Relaxed structures: Fd-3m La2Zr2O7(110) on F-43m BeSe(110)

1 cell of La2Zr2O7(110) on 4 of BeSe(110), with [1-10] along [1-10]; the film is strained by −4.4% and −4.4% in the plane and +3.8% along its normal. The learned potential PET-MAD placed the film on the substrate, for up to three pairs of terminations. DFT then relaxed up to 6 Å on each side of the interface, with the rest of the substrate held and the rest of the film rigid, and the same atoms of each slab alone.

The strained slab of Fd-3m La2Zr2O7(110) alone (20 La, 70 O and 20 Zr atoms), relaxed in r2SCAN+rVV10:
110
Lattice="7.291 0 0 0 10.311 0 0 0 33.6" pbc="T T F"
O 0.153 0.403 6.72
O 3.519 0.404 6.72
La 5.481 1.914 6.9
Zr 1.836 1.507 7.091
O 0.385 3.021 7.351
O 3.287 3.02 7.352
O 5.482 4.329 8.29
O 1.836 5.276 8.73
O 5.482 0.772 8.822
La 3.699 9.406 8.776
La 7.263 9.405 8.772
O 1.836 0.861 8.944
Zr 0.094 4.305 8.912
Zr 3.578 4.305 8.913
O 5.481 7.83 8.911
O 1.836 8.213 8.902
O 0.231 2.981 10.421
O 3.442 2.982 10.421
O 3.895 5.554 10.571
O 7.068 5.554 10.57
La 1.836 6.943 10.818
Zr 5.482 6.889 10.766
Zr 1.836 1.706 10.89
La 5.482 1.574 10.967
O 0.324 0.421 11.225
O 3.349 0.421 11.224
O 3.978 8.196 11.23
O 6.984 8.196 11.233
O 5.482 0.036 12.84
O 1.835 2.517 12.842
O 5.481 2.947 12.843
La 0.013 4.302 12.843
La 3.658 4.298 12.844
O 1.837 5.65 12.844
O 5.482 6.085 12.843
O 1.837 8.558 12.846
Zr 0.014 9.454 12.842
Zr 3.659 9.451 12.842
O 0.305 0.402 14.495
O 3.368 0.405 14.492
O 3.951 8.194 14.495
O 7.014 8.193 14.496
Zr 1.835 1.721 14.82
La 5.482 1.72 14.821
La 1.837 6.877 14.824
Zr 5.483 6.878 14.823
O 0.303 3.04 15.146
O 3.368 3.036 15.149
O 3.956 5.556 15.151
O 7.013 5.56 15.151
O 5.483 0.494 16.802
O 1.837 0.929 16.802
O 5.482 3.403 16.804
Zr 0.013 4.296 16.8
Zr 3.659 4.298 16.801
O 1.836 5.191 16.798
O 5.481 7.673 16.801
O 1.836 8.103 16.801
La 0.013 9.453 16.802
La 3.658 9.457 16.802
O 0.305 3.038 18.453
O 3.369 3.037 18.454
O 3.951 5.558 18.453
O 7.014 5.56 18.45
Zr 1.838 1.722 18.781
La 5.482 1.721 18.782
La 1.836 6.875 18.779
Zr 5.481 6.876 18.778
O 0.31 0.4 19.11
O 3.368 0.404 19.11
O 3.949 8.195 19.104
O 7.013 8.192 19.108
O 5.482 0.036 20.757
O 1.835 2.517 20.759
O 5.481 2.947 20.76
La 0.013 4.302 20.76
La 3.658 4.298 20.761
O 1.837 5.65 20.761
O 5.482 6.085 20.76
O 1.837 8.558 20.763
Zr 0.014 9.454 20.759
Zr 3.659 9.451 20.759
O 0.323 0.425 22.366
O 3.35 0.424 22.366
O 3.984 8.199 22.366
O 6.979 8.197 22.366
La 5.481 1.563 22.63
Zr 1.836 1.707 22.708
La 1.835 6.947 22.785
Zr 5.483 6.889 22.838
O 3.904 5.554 23.031
O 7.062 5.557 23.03
O 0.234 2.985 23.169
O 3.437 2.984 23.17
O 1.837 0.853 24.644
Zr 0.097 4.294 24.683
Zr 3.577 4.297 24.681
O 5.479 7.831 24.691
O 1.834 8.22 24.681
O 5.482 0.796 24.78
La 3.705 9.4 24.81
La 7.255 9.394 24.828
O 1.837 5.279 24.862
O 5.482 4.342 25.303
O 0.393 3.014 26.24
O 3.285 3.013 26.239
Zr 1.838 1.504 26.494
La 5.48 1.907 26.704
O 0.155 0.393 26.871
O 3.52 0.39 26.869
